Relaxed structures from a DFT study of an N dangling bond (backed by two Si) near the interface of Si4O5N2 on Si(001)

They can include metastable forms and reference structures, such as a clean host or a free molecule. Learned potentials proposed many of the starting structures, and made any amorphous part.

A reaction's end (H7N22O54Si154, charge +1), relaxed in r2SCAN:
237
Lattice="11.5491 0 0 0 11.5491 0 -0.5436 -0.5228 28.8671" pbc="T T T"
O 10.904 7.365 0.131
O 0.401 11.348 0.298
O 3.308 11.321 0.326
Si 10.307 11.42 0.505
Si 9.303 3.842 0.572
O 5.139 6.028 0.582
Si 4.561 7.54 0.649
Si 4.949 11.258 0.639
Si 2.202 3.55 0.668
Si 5.203 3.281 0.841
Si 9.474 7.468 1.015
Si 2.267 7.588 1.035
Si 1.85 11.349 1.125
Si 9.562 1.79 1.814
O 5.567 8.079 1.813
Si 5.476 5.246 2.031
Si 1.798 5.519 2.031
Si 9.552 9.592 1.974
Si 5.491 1.457 2.148
Si 1.839 1.821 2.241
Si 9.398 5.522 2.221
Si 5.539 9.662 2.288
Si 1.819 9.426 2.391
Si 7.589 1.718 3.27
Si 11.354 1.857 3.416
Si 7.401 5.609 3.406
Si 11.411 5.556 3.436
Si 7.616 9.654 3.399
Si 3.657 5.559 3.508
Si 11.34 9.456 3.524
Si 3.699 1.722 3.638
Si 3.695 9.562 3.743
Si 7.502 3.654 4.73
Si 7.503 7.607 4.705
Si 7.585 -0.066 4.827
Si 11.358 7.497 4.817
Si 11.363 11.448 4.79
Si 3.703 3.686 4.918
Si 11.38 3.7 4.865
Si 3.701 7.51 4.877
Si 3.646 11.444 5.056
Si 9.409 7.529 6.139
Si 9.479 -0.108 6.199
Si 1.749 3.681 6.239
Si 5.649 3.672 6.215
Si 9.415 3.7 6.165
Si 1.738 7.532 6.189
Si 5.644 7.553 6.185
Si 5.66 11.425 6.227
Si 1.67 11.433 6.256
Si 9.421 5.627 7.543
Si 1.711 9.472 7.537
Si 9.447 9.475 7.512
Si 1.727 1.779 7.614
Si 5.629 1.768 7.594
Si 9.455 1.793 7.573
Si 1.747 5.626 7.58
Si 5.651 5.625 7.553
Si 5.62 9.479 7.552
Si 3.683 1.753 8.921
Si 7.538 1.759 8.945
Si 3.7 5.631 8.916
Si 11.356 5.63 8.927
Si 3.651 9.493 8.871
Si 7.54 9.487 8.91
Si 11.359 9.482 8.905
Si 11.367 1.779 8.959
Si 7.535 5.629 8.95
Si -0.173 -0.163 10.31
Si 3.662 -0.17 10.282
Si 7.526 -0.162 10.318
Si -0.173 3.695 10.294
Si 3.687 3.677 10.261
Si 7.523 3.681 10.277
Si -0.172 7.584 10.274
Si 3.663 7.594 10.254
Si 7.534 7.581 10.28
Si 9.438 3.644 11.617
Si 1.773 3.658 11.635
Si 5.599 3.684 11.629
Si 9.464 7.605 11.628
Si 5.586 7.658 11.609
Si 1.766 -0.172 11.684
Si 5.567 -0.163 11.66
Si 9.457 -0.157 11.68
Si 1.75 7.558 11.654
Si 9.48 5.613 12.842
Si 5.539 5.694 12.848
Si 5.566 1.755 13.014
Si 1.756 5.585 12.962
Si 1.748 1.754 13.056
Si 9.443 1.759 13.052
Si 1.805 9.462 13.077
Si 5.617 9.522 13.109
Si 9.45 9.493 13.073
Si 7.516 5.768 14.045
Si -0.215 5.438 14.247
Si 3.695 5.67 14.308
Si -0.184 1.706 14.434
Si 7.481 1.722 14.381
Si 3.678 1.808 14.432
Si -0.151 9.42 14.396
Si 3.714 9.46 14.524
Si 7.558 9.622 14.513
Si 7.326 3.853 15.292
Si -0.126 7.365 15.527
Si 7.523 7.546 15.59
Si 3.619 3.8 15.743
Si -0.185 -0.237 15.808
Si 3.744 -0.102 15.817
Si -0.267 3.608 15.828
Si 3.73 7.475 15.869
Si 7.625 -0.018 16.056
Si 9.066 3.848 16.75
Si 5.622 4.44 16.809
Si 9.482 7.081 16.766
Si 5.769 6.794 16.94
Si 1.685 6.866 16.917
Si 1.751 0.179 17.014
H 1.736 1.678 17.049
Si 1.704 4.361 17.042
Si 5.589 -0.045 17.311
N 9.284 5.422 17.418
Si 9.68 -0.041 17.473
O 8.31 2.764 17.807
O 5.374 10.108 18.222
O 1.359 7.789 18.258
N 5.66 1.336 18.444
O 6.041 3.953 18.364
N 9.759 7.629 18.421
O 10.236 1.117 18.54
O 6.258 6.978 18.511
O 9.484 10.237 18.475
Si 6.903 2.598 18.62
O 1.969 3.721 18.55
Si 9.682 6.009 18.939
Si 1.845 -0.056 19.344
Si 9.386 8.937 19.422
O 11.114 5.455 19.485
N 3.557 -0.113 19.621
O 3.414 8.664 19.56
Si 4.432 9.937 19.554
Si 1.808 8.395 19.672
Si 4.541 1.308 19.794
Si 7.111 7.078 19.875
Si 10.864 1.313 20.035
N 1.041 1.484 19.954
Si 1.938 3.014 20.006
N 7.8 8.66 20.022
N 1.176 9.99 20.043
O 7.397 2.32 20.136
N 8.468 5.919 20.13
N 3.489 2.517 20.567
Si 0.534 5.702 20.741
O 1.347 7.125 20.717
O 7.553 -0.314 20.804
O 10.376 9.005 20.771
O 5.407 9.685 20.823
O 10.597 -0.012 20.917
O 10.144 2.494 20.914
H 6.148 6.834 20.95
O 1.347 4.296 20.962
Si 7.01 9.735 21.076
Si 7.028 1.164 21.237
Si -0.104 10.19 21.181
N 5.354 1.134 21.354
Si 8.894 5.604 21.727
H 2.872 0.526 22.087
Si 3.868 1.601 22.08
N 10.792 5.668 22.099
Si 9.23 2.608 22.274
O 8.621 4.119 22.251
H 10.92 4.666 22.312
O 7.975 1.61 22.476
O 8.108 6.687 22.595
O 7.324 9.261 22.609
O 0.555 10.368 22.661
Si 7.218 7.825 23.347
O 5.636 7.428 23.38
O 3.948 2.043 23.645
O 10.172 2.45 23.565
H 1.654 5.616 23.737
Si 10.961 6.235 23.83
O 10.721 7.83 23.921
Si 1.02 10.888 24.156
O 2.52 -0.066 24.378
H 7.074 4.353 24.36
N 0.87 5.558 24.381
O 3.206 8.055 24.355
O 9.672 5.561 24.52
O 0.051 0.544 24.611
Si 4.701 7.507 24.708
Si 3.581 1.051 24.927
N 7.83 7.752 24.942
Si 10.498 1.666 24.95
N 0.871 9.461 25.099
N 7.104 4.95 25.173
Si 10.876 8.777 25.272
O 4.915 0.289 25.436
O 4.596 6.012 25.365
Si 8.36 6.09 25.356
O 9.777 9.936 25.409
O 9.21 0.934 25.602
Si 2.196 8.509 25.575
N 5.368 8.622 25.831
O 11.023 2.788 25.97
N 7.267 10.559 26.03
O 3.017 1.972 26.13
Si 1.364 5.586 26.057
Si 7.047 8.84 26.059
Si 5.723 5.137 26.179
Si 8.893 11.029 26.247
O 1.875 7.1 26.318
O 2.487 4.495 26.445
O 10.861 7.835 26.574
O 2.962 9.445 26.629
Si 5.932 -0.067 26.67
N 5.098 3.666 26.802
Si 3.404 3.287 27.038
N -0.013 5.251 27.017
N 8.839 6.142 26.974
Si 4.44 9.126 27.181
O 6.508 1.306 27.31
Si -0.389 3.601 27.356
O 6.273 6.051 27.413
Si 10.433 6.506 27.416
O 7.447 8.384 27.57
O 9.238 11.005 27.83
Si 6.085 2.756 27.946
N 5.103 10.55 27.891
Si 7.601 6.798 27.981
O 0.737 2.83 28.202
O 4.329 7.901 28.209
O 9.885 3.57 28.307
O 7.432 3.468 28.484
H 1.189 7.314 28.555
N 3.197 2.974 28.744

A reaction's end (H7N22O54Si154, charge +1), relaxed in r2SCAN:
237
Lattice="11.5491 0 0 0 11.5491 0 -0.5436 -0.5228 28.8671" pbc="T T T"
O 10.946 7.259 0.161
O 0.414 11.299 0.342
O 3.33 11.272 0.38
Si 10.318 11.379 0.507
Si 2.214 3.508 0.626
Si 9.319 3.803 0.558
O 5.165 5.959 0.623
Si 4.586 7.468 0.686
Si 4.971 11.177 0.68
Si 5.207 3.227 0.809
Si 9.5 7.393 0.993
Si 2.282 7.539 1.018
Si 1.864 11.305 1.147
Si 9.574 1.754 1.823
O 5.556 8.007 1.885
Si 1.797 5.475 2.025
Si 9.549 9.529 1.962
Si 5.481 5.168 2.059
Si 5.502 1.418 2.155
Si 1.844 1.799 2.243
Si 9.387 5.472 2.234
Si 5.53 9.591 2.348
Si 1.819 9.362 2.4
Si 7.595 1.693 3.272
Si 11.36 1.831 3.418
Si 11.408 5.515 3.429
Si 7.401 5.566 3.424
Si 7.626 9.613 3.41
Si 3.645 5.508 3.509
Si 11.33 9.426 3.517
Si 3.704 1.692 3.632
Si 3.671 9.515 3.774
Si 7.5 3.621 4.749
Si 7.499 7.573 4.718
Si 11.353 7.464 4.817
Si 11.36 11.417 4.796
Si 7.584 11.454 4.827
Si 3.691 3.649 4.932
Si 11.376 3.674 4.876
Si 3.688 7.456 4.894
Si 3.634 11.414 5.062
Si 9.404 7.509 6.143
Si 1.74 3.659 6.248
Si 5.639 3.653 6.219
Si 9.412 3.679 6.174
Si 1.725 7.508 6.195
Si 5.634 7.531 6.187
Si 5.653 11.413 6.22
Si 9.471 11.426 6.203
Si 1.66 11.418 6.263
Si 9.412 5.611 7.548
Si 1.703 9.454 7.542
Si 5.6 9.468 7.542
Si 9.433 9.461 7.513
Si 1.711 1.763 7.625
Si 5.609 1.754 7.596
Si 9.444 1.778 7.58
Si 1.73 5.606 7.587
Si 5.632 5.608 7.557
Si 3.666 1.747 8.927
Si 7.518 1.754 8.94
Si 3.684 5.63 8.919
Si 7.519 5.627 8.947
Si 11.342 5.626 8.933
Si 3.643 9.494 8.872
Si 7.513 9.489 8.897
Si 11.345 9.483 8.902
Si 11.35 1.772 8.965
Si -0.189 -0.164 10.312
Si 3.643 -0.169 10.288
Si 7.494 -0.161 10.307
Si -0.19 3.692 10.296
Si 3.66 3.677 10.261
Si 7.495 3.681 10.268
Si -0.186 7.585 10.268
Si 3.643 7.595 10.251
Si 7.496 7.588 10.263
Si 1.75 3.669 11.644
Si 5.574 3.691 11.629
Si 9.411 3.651 11.605
Si 9.43 7.644 11.595
Si 5.56 7.666 11.616
Si 1.745 -0.161 11.691
Si 5.546 -0.151 11.669
Si 9.424 -0.149 11.658
Si 1.734 7.585 11.654
Si 5.473 5.696 12.848
Si 9.415 5.652 12.778
Si 1.736 5.614 12.947
Si 5.531 1.777 13.023
Si 9.409 1.759 13.028
Si 1.74 1.764 13.061
Si 1.786 9.481 13.09
Si 5.589 9.534 13.108
Si 9.424 9.517 13.058
Si 7.473 5.793 14.025
Si 11.269 5.526 14.166
Si 3.648 5.669 14.345
Si -0.219 1.714 14.409
Si 7.461 1.735 14.388
Si -0.188 9.479 14.401
Si 3.652 1.828 14.474
Si 3.696 9.484 14.541
Si 7.537 9.642 14.505
Si 7.255 3.883 15.261
Si -0.175 7.418 15.499
Si 7.468 7.563 15.566
Si 11.201 3.688 15.659
Si -0.165 -0.191 15.833
Si 3.748 -0.088 15.846
Si 3.55 3.812 15.811
Si 3.7 7.498 15.878
Si 7.615 -0.012 16.048
Si 9.032 3.905 16.711
Si 5.587 4.46 16.834
Si 9.431 7.122 16.757
Si 1.626 6.942 16.913
H 1.731 1.719 16.981
Si 1.518 4.435 16.96
Si 5.743 6.823 16.977
Si 1.771 0.226 17.068
Si 5.602 -0.038 17.368
N 9.261 5.462 17.388
Si 9.684 0.015 17.507
O 8.318 2.753 17.687
O 1.335 7.913 18.206
O 6.118 3.97 18.321
O 5.333 10.139 18.271
N 5.715 1.326 18.432
O 1.268 3.729 18.384
N 9.674 7.695 18.379
O 6.284 7.02 18.51
O 9.416 10.29 18.468
O 10.244 1.162 18.551
Si 6.932 2.582 18.575
Si 9.655 6.069 18.937
Si 1.862 0.026 19.427
O 11.098 5.575 19.431
Si 9.332 8.987 19.427
N 3.482 2.815 19.649
O 3.388 8.729 19.556
Si 4.397 10.007 19.631
N 3.56 -0.037 19.735
Si 4.444 1.494 19.736
Si 1.784 8.44 19.675
Si 1.878 3.114 19.782
Si 7.11 7.115 19.914
N 1.036 1.516 19.987
O 7.514 2.337 20.049
N 1.158 10.05 20.042
Si 10.87 1.359 20.072
N 8.462 5.974 20.126
N 7.755 8.728 20.05
O 1.343 7.17 20.657
O 10.351 9.05 20.736
O 1.371 4.369 20.833
Si 0.464 5.744 20.767
O 7.412 -0.225 20.871
O 10.563 0.021 20.926
O 10.146 2.54 20.916
O 5.362 9.707 20.895
H 6.111 6.869 20.953
Si 6.965 9.795 21.132
Si 6.981 1.312 21.213
Si -0.128 10.224 21.172
N 5.302 1.523 21.285
Si 9.039 5.681 21.721
N 10.778 5.882 22.009
H 2.844 2.115 22.12
O 8.638 4.204 22.235
Si 9.234 2.705 22.27
Si 4.27 2.391 22.381
H 4.587 3.833 22.427
O 7.934 1.742 22.453
O 8.147 6.743 22.557
O 7.318 9.303 22.653
O 0.513 10.364 22.668
Si 7.265 7.833 23.339
O 5.687 7.41 23.397
O 10.15 2.426 23.567
H 1.299 4.713 23.7
Si 11.001 6.149 23.697
O 4.462 1.835 23.913
O 10.86 7.731 24.077
Si 1.043 10.893 24.133
O 2.556 -0.042 24.238
H 7.096 4.375 24.312
N 0.892 5.426 24.292
O 3.28 8.077 24.359
O 9.69 5.526 24.451
O 0.086 0.546 24.638
Si 4.749 7.473 24.709
Si 10.495 1.645 24.93
N 7.881 7.726 24.941
Si 3.687 0.897 24.962
N 0.938 9.487 25.127
N 7.147 4.919 25.165
Si 8.424 6.056 25.308
Si 10.966 8.742 25.342
O 4.629 5.98 25.381
O 9.837 9.892 25.445
O 4.835 -0.037 25.607
O 9.224 0.888 25.603
Si 2.24 8.481 25.554
Si 1.386 5.509 25.941
N 5.422 8.543 25.88
O 10.987 2.766 25.98
Si 7.101 8.774 26.072
N 7.314 10.491 26.081
O 3.075 1.845 26.151
Si 5.767 5.094 26.16
O 1.846 7.039 26.205
Si 8.937 10.983 26.246
O 2.496 4.398 26.367
Si 5.964 -0.197 26.746
O 10.927 7.896 26.724
O 2.995 9.325 26.704
N 5.123 3.621 26.791
N 8.911 6.11 26.94
Si 3.427 3.212 26.976
N 0.047 5.229 27.007
Si 4.488 9.024 27.218
O 6.481 1.225 27.328
Si -0.378 3.595 27.338
O 6.327 5.959 27.435
Si 10.499 6.487 27.413
O 7.495 8.317 27.591
O 9.269 11 27.846
Si 6.097 2.699 27.914
Si 7.661 6.725 27.945
N 5.173 10.415 27.998
O 0.732 2.785 28.188
O 4.388 7.803 28.256
O 9.931 3.594 28.355
O 7.46 3.377 28.465
H 1.24 7.277 28.526
N 3.208 2.936 28.719

A reaction's end (H7N22O54Si154, charge +1), relaxed in r2SCAN:
237
Lattice="11.5491 0 0 0 11.5491 0 -0.5436 -0.5228 28.8671" pbc="T T T"
O 10.927 7.303 0.167
O 3.297 11.317 0.305
O 0.389 11.35 0.283
Si 10.295 11.42 0.501
Si 2.198 3.563 0.649
Si 9.306 3.834 0.591
O 5.157 6.021 0.585
Si 4.935 11.25 0.636
Si 4.569 7.529 0.654
Si 5.199 3.292 0.853
Si 9.489 7.455 1.028
Si 2.271 7.588 1.02
Si 1.839 11.349 1.108
Si 9.553 1.781 1.821
O 5.579 8.082 1.801
Si 5.476 5.249 2.047
Si 1.786 5.524 2.019
Si 9.55 9.59 1.969
Si 5.476 1.453 2.14
Si 1.831 1.826 2.219
Si 9.376 5.515 2.236
Si 5.533 9.662 2.29
Si 1.811 9.427 2.376
Si 7.576 1.719 3.271
Si 11.351 1.859 3.412
Si 7.39 5.609 3.427
Si 11.402 5.556 3.433
Si 7.612 9.654 3.397
Si 3.643 5.558 3.505
Si 11.337 9.456 3.519
Si 3.683 1.723 3.63
Si 3.683 9.559 3.736
Si 7.49 3.649 4.739
Si 7.493 7.612 4.712
Si 7.577 -0.066 4.826
Si 11.351 7.498 4.815
Si 11.361 11.449 4.786
Si 3.693 3.684 4.915
Si 11.374 3.7 4.863
Si 3.691 7.51 4.875
Si 3.635 11.442 5.048
Si 9.403 7.532 6.141
Si 9.474 -0.105 6.195
Si 1.741 3.682 6.239
Si 5.637 3.671 6.218
Si 9.41 3.699 6.166
Si 1.729 7.532 6.19
Si 5.633 7.555 6.187
Si 5.649 11.426 6.223
Si 1.664 11.433 6.256
Si 9.413 5.628 7.543
Si 1.703 9.473 7.537
Si 9.44 9.479 7.512
Si 1.72 1.78 7.614
Si 5.619 1.766 7.596
Si 9.449 1.793 7.574
Si 1.739 5.627 7.58
Si 5.642 5.625 7.554
Si 5.609 9.481 7.553
Si 3.674 1.754 8.924
Si 7.53 1.76 8.945
Si 3.692 5.633 8.918
Si 11.348 5.631 8.928
Si 3.642 9.496 8.873
Si 7.532 9.49 8.91
Si 11.352 9.485 8.906
Si 11.36 1.78 8.961
Si 7.527 5.63 8.95
Si -0.18 -0.161 10.313
Si 3.654 -0.168 10.285
Si 7.518 -0.16 10.32
Si -0.18 3.696 10.297
Si 3.679 3.678 10.263
Si 7.515 3.682 10.277
Si -0.179 7.587 10.274
Si 3.655 7.596 10.255
Si 7.526 7.583 10.28
Si 9.431 3.645 11.619
Si 1.765 3.66 11.638
Si 5.592 3.687 11.631
Si 9.456 7.607 11.629
Si 5.578 7.661 11.61
Si 1.758 -0.17 11.688
Si 5.559 -0.159 11.662
Si 9.45 -0.154 11.683
Si 1.742 7.56 11.655
Si 9.473 5.615 12.843
Si 5.531 5.698 12.85
Si 5.557 1.759 13.017
Si 1.75 5.588 12.964
Si 1.741 1.756 13.061
Si 9.437 1.761 13.056
Si 1.799 9.464 13.079
Si 5.609 9.525 13.111
Si 9.443 9.495 13.075
Si 7.509 5.776 14.046
Si -0.221 5.439 14.249
Si 3.688 5.674 14.311
Si -0.19 1.709 14.442
Si 7.474 1.727 14.382
Si 3.669 1.814 14.439
Si -0.157 9.421 14.397
Si 3.708 9.46 14.528
Si 7.55 9.626 14.515
Si 7.321 3.859 15.29
Si -0.132 7.366 15.526
Si 7.52 7.551 15.594
Si 3.607 3.808 15.75
Si -0.19 -0.239 15.81
Si 3.732 -0.1 15.819
Si -0.269 3.613 15.836
Si 3.726 7.476 15.875
Si 7.617 -0.014 16.056
Si 9.063 3.859 16.748
Si 5.617 4.445 16.806
Si 9.48 7.088 16.771
Si 5.769 6.798 16.95
Si 1.676 6.88 16.927
Si 1.742 0.175 17.024
H 1.724 1.674 17.046
Si 1.697 4.373 17.063
Si 5.578 -0.043 17.312
N 9.28 5.431 17.409
Si 9.674 -0.042 17.475
O 8.303 2.763 17.789
O 1.355 7.84 18.233
O 5.362 10.11 18.219
N 5.651 1.34 18.438
O 6.037 3.953 18.356
N 9.765 7.635 18.418
O 10.239 1.116 18.532
O 6.267 6.975 18.515
O 9.461 10.239 18.473
Si 6.9 2.599 18.611
O 1.976 3.715 18.554
Si 9.697 6.005 18.94
Si 1.839 -0.055 19.357
Si 9.38 8.936 19.424
O 11.126 5.436 19.457
N 3.554 -0.106 19.625
O 3.404 8.664 19.567
Si 4.418 9.936 19.552
Si 1.796 8.373 19.685
Si 4.538 1.316 19.793
Si 7.129 7.055 19.882
Si 10.864 1.324 20.031
N 1.041 1.487 19.956
Si 1.919 3.036 20.027
N 7.793 8.655 20.026
O 7.403 2.314 20.119
N 8.479 5.916 20.121
N 1.177 9.99 20.058
N 3.481 2.524 20.574
O 1.35 7.1 20.685
O 7.552 -0.312 20.823
Si 0.447 5.696 20.806
O 10.359 9.028 20.774
O 5.396 9.694 20.822
O 10.596 0.002 20.918
O 10.142 2.507 20.889
H 6.15 6.823 20.946
O 1.323 4.291 20.98
Si 7 9.737 21.066
Si 7.043 1.179 21.24
Si -0.113 10.199 21.177
N 5.363 1.153 21.354
Si 9.014 5.631 21.715
N 10.746 5.861 22.023
H 2.892 0.53 22.104
Si 3.875 1.616 22.071
O 8.618 4.153 22.238
Si 9.248 2.666 22.253
O 7.995 1.646 22.463
O 8.117 6.678 22.576
O 7.28 9.258 22.613
O 0.53 10.382 22.675
Si 7.254 7.806 23.313
O 5.663 7.358 23.397
O 3.947 2.062 23.648
O 10.176 2.452 23.555
Si 10.958 6.172 23.697
H 1.178 4.665 23.762
O 10.803 7.756 24.056
Si 0.998 10.909 24.155
H 7.124 4.377 24.335
N 0.861 5.463 24.299
O 3.217 8.069 24.33
O 2.507 -0.053 24.383
O 9.668 5.541 24.476
O 0.048 0.564 24.644
Si 4.715 7.593 24.658
Si 3.571 1.063 24.912
Si 10.472 1.677 24.934
N 7.848 7.76 24.923
N 7.127 4.982 25.145
N 0.871 9.496 25.12
Si 8.416 6.115 25.321
Si 10.898 8.762 25.332
O 4.589 5.981 25.394
O 9.777 9.915 25.439
O 4.892 0.295 25.453
Si 2.179 8.521 25.54
O 9.193 0.93 25.593
H 3.702 5.609 25.668
N 5.384 8.601 25.83
O 10.974 2.803 25.973
Si 1.305 5.559 25.957
Si 7.075 8.841 26.037
N 7.26 10.558 26.016
O 3.004 2.007 26.111
Si 5.849 5.068 26.231
O 1.829 7.073 26.191
Si 8.891 11.028 26.243
O 2.597 4.587 26.335
O 2.97 9.389 26.63
Si 5.922 -0.085 26.667
O 10.902 7.9 26.699
N 5.122 3.651 26.804
Si 3.412 3.294 27.029
N 0.013 5.248 27.023
N 8.88 6.163 26.952
Si 4.447 9.096 27.189
O 6.494 1.28 27.329
Si -0.398 3.603 27.355
O 6.315 6.046 27.417
Si 10.47 6.517 27.438
O 7.453 8.387 27.554
O 9.21 11.02 27.833
N 5.101 10.522 27.888
Si 6.097 2.723 27.975
Si 7.654 6.813 27.973
O 0.782 2.847 28.142
O 4.346 7.843 28.179
O 9.925 3.584 28.365
O 7.46 3.444 28.453
H 1.228 7.303 28.522
N 3.204 3.013 28.728

A reaction's end (H7N22O54Si154, charge +1), relaxed in r2SCAN:
237
Lattice="11.5491 0 0 0 11.5491 0 -0.5436 -0.5228 28.8671" pbc="T T T"
O 10.914 7.307 0.136
O 0.39 11.348 0.345
O 3.306 11.331 0.376
Si 9.299 3.846 0.54
Si 10.291 11.419 0.501
Si 2.196 3.549 0.632
O 5.149 6.025 0.602
Si 4.572 7.539 0.642
Si 4.955 11.264 0.617
Si 5.188 3.279 0.792
Si 9.474 7.443 0.964
Si 2.267 7.585 0.992
Si 1.842 11.352 1.14
Si 9.556 1.797 1.82
O 5.542 8.074 1.848
Si 5.472 5.23 2.032
Si 1.792 5.526 2.024
Si 9.542 9.565 1.962
Si 5.494 1.473 2.146
Si 9.386 5.52 2.215
Si 1.835 1.84 2.257
Si 5.533 9.658 2.303
Si 1.814 9.398 2.392
Si 7.588 1.722 3.27
Si 11.347 1.862 3.415
Si 7.399 5.596 3.405
Si 11.402 5.552 3.418
Si 7.617 9.649 3.398
Si 3.646 5.547 3.499
Si 11.327 9.461 3.51
Si 3.702 1.721 3.632
Si 3.678 9.56 3.747
Si 7.498 3.653 4.74
Si 7.499 7.603 4.704
Si 7.584 -0.068 4.826
Si 11.359 7.495 4.811
Si 11.361 11.445 4.794
Si 3.696 3.685 4.926
Si 11.375 3.708 4.869
Si 3.701 7.498 4.879
Si 3.645 11.439 5.064
Si 9.406 7.533 6.132
Si 9.473 -0.104 6.2
Si 1.744 3.681 6.24
Si 5.645 3.671 6.217
Si 9.413 3.701 6.168
Si 1.735 7.533 6.184
Si 5.643 7.553 6.183
Si 5.662 11.426 6.228
Si 1.665 -0.112 6.259
Si 9.42 5.631 7.54
Si 1.716 9.472 7.539
Si 9.446 9.477 7.509
Si 1.724 1.782 7.62
Si 5.624 1.769 7.599
Si 9.455 1.796 7.576
Si 1.743 5.627 7.58
Si 5.642 5.625 7.554
Si 5.619 9.479 7.554
Si 3.679 1.754 8.927
Si 7.536 1.76 8.946
Si 3.696 5.636 8.917
Si 7.533 5.634 8.945
Si 11.352 5.636 8.925
Si 3.654 9.496 8.875
Si 7.539 9.49 8.909
Si 11.356 9.487 8.901
Si 11.362 1.78 8.961
Si -0.171 -0.161 10.309
Si 3.662 -0.166 10.289
Si 7.525 -0.158 10.317
Si -0.173 3.7 10.291
Si 3.679 3.682 10.261
Si 7.519 3.687 10.271
Si -0.171 7.588 10.269
Si 3.66 7.596 10.256
Si 7.531 7.583 10.276
Si 9.436 3.647 11.614
Si 1.768 3.664 11.639
Si 5.596 3.69 11.628
Si 9.463 7.612 11.626
Si 5.585 7.664 11.612
Si 1.761 -0.17 11.691
Si 5.569 -0.159 11.666
Si 9.457 -0.155 11.678
Si 1.746 7.567 11.657
Si 9.482 5.618 12.834
Si 5.53 5.699 12.845
Si 5.563 1.766 13.015
Si 9.445 1.761 13.047
Si 1.754 5.596 12.959
Si 1.745 1.759 13.057
Si 1.803 9.465 13.085
Si 5.615 9.525 13.112
Si 9.449 9.498 13.072
Si 7.517 5.78 14.042
Si -0.216 5.442 14.253
Si 3.69 5.682 14.314
Si -0.187 1.709 14.446
Si 7.485 1.727 14.384
Si 3.671 1.814 14.44
Si -0.158 9.423 14.408
Si 3.712 9.464 14.534
Si 7.558 9.63 14.519
Si 7.325 3.864 15.279
Si -0.126 7.363 15.532
Si 7.529 7.552 15.586
Si 3.609 3.812 15.74
Si -0.185 -0.234 15.814
Si 3.728 -0.097 15.821
Si -0.26 3.618 15.832
Si 3.733 7.479 15.881
Si 7.619 -0.01 16.06
Si 9.063 3.863 16.76
Si 5.622 4.451 16.801
Si 9.483 7.08 16.793
Si 1.679 6.887 16.947
Si 1.742 0.174 17.041
H 1.715 1.671 17.015
Si 5.784 6.806 16.959
Si 1.708 4.371 17.08
Si 5.572 -0.037 17.324
N 9.286 5.427 17.417
Si 9.683 -0.034 17.5
O 8.292 2.753 17.76
O 1.361 7.868 18.222
O 5.356 10.11 18.202
O 6.045 3.956 18.336
N 5.639 1.35 18.422
N 9.761 7.636 18.415
O 10.241 1.124 18.541
O 2.006 3.668 18.528
O 6.3 6.972 18.501
O 9.458 10.229 18.454
Si 6.896 2.595 18.609
Si 9.699 6.007 18.97
Si 1.839 -0.052 19.386
O 11.141 5.459 19.45
Si 9.376 8.935 19.434
O 3.41 8.668 19.546
N 3.557 -0.103 19.605
Si 4.422 9.938 19.555
Si 1.801 8.376 19.698
Si 4.532 1.323 19.802
Si 7.135 7.052 19.905
N 1.043 1.486 19.955
Si 1.924 3.043 20.04
N 7.789 8.661 20.018
Si 10.866 1.326 20.059
O 7.408 2.31 20.101
N 8.478 5.918 20.132
N 1.181 9.993 20.059
N 3.486 2.527 20.575
O 1.354 7.109 20.671
O 7.557 -0.305 20.797
Si 0.435 5.706 20.842
O 10.368 9.026 20.757
O 5.407 9.706 20.811
O 10.597 -0.013 20.91
O 10.139 2.502 20.906
O 1.325 4.308 20.925
H 6.112 6.827 20.924
Si 7.011 9.744 21.078
Si 7.048 1.18 21.237
Si -0.107 10.189 21.194
N 5.368 1.153 21.338
Si 9.022 5.657 21.758
N 10.735 5.896 22.021
H 2.897 0.542 22.099
Si 3.889 1.621 22.091
O 8.612 4.16 22.227
Si 9.244 2.681 22.279
O 7.986 1.655 22.456
O 8.056 6.699 22.542
O 7.312 9.282 22.611
O 0.544 10.372 22.671
H 1.349 2.533 23.262
Si 7.215 7.823 23.324
H 1.358 3.26 23.431
O 5.622 7.457 23.367
O 10.145 2.429 23.578
O 4.025 2.014 23.664
Si 11.018 6.188 23.738
O 10.676 7.806 23.986
Si 1.005 10.87 24.175
H 7.064 4.381 24.328
N 0.878 5.584 24.306
O 2.506 -0.064 24.375
O 9.64 5.552 24.424
O 3.213 8.108 24.36
O 0.03 0.518 24.641
Si 4.688 7.522 24.687
Si 3.584 1.03 24.918
Si 10.488 1.659 24.947
N 7.813 7.745 24.928
N 0.866 9.455 25.122
N 7.11 4.945 25.166
Si 8.393 6.079 25.293
Si 10.877 8.737 25.289
O 4.904 0.247 25.445
O 4.604 6.036 25.37
O 9.78 9.916 25.454
O 9.201 0.931 25.627
Si 2.179 8.476 25.578
N 5.367 8.626 25.834
Si 1.337 5.581 25.884
O 11.016 2.761 25.989
Si 7.051 8.828 26.039
N 7.27 10.551 26.043
O 3.038 1.944 26.14
Si 5.731 5.153 26.15
Si 8.899 11.018 26.243
O 1.89 7.072 26.329
O 2.459 4.486 26.418
Si 5.936 -0.08 26.656
O 10.879 7.88 26.664
O 2.94 9.412 26.668
N 5.092 3.68 26.787
N 8.864 6.138 26.933
Si 3.387 3.308 26.975
N 0.025 5.244 27.031
Si 4.433 9.118 27.164
O 6.496 1.299 27.309
Si -0.383 3.62 27.332
O 6.28 6.028 27.424
Si 10.466 6.489 27.388
O 7.45 8.378 27.561
Si 6.074 2.76 27.897
Si 7.623 6.786 27.919
N 5.096 10.549 27.898
O 9.219 11.018 27.852
O 0.69 2.797 28.228
O 4.375 7.926 28.247
O 9.885 3.58 28.307
O 7.411 3.453 28.497
H 1.187 7.333 28.521
N 3.184 2.983 28.723
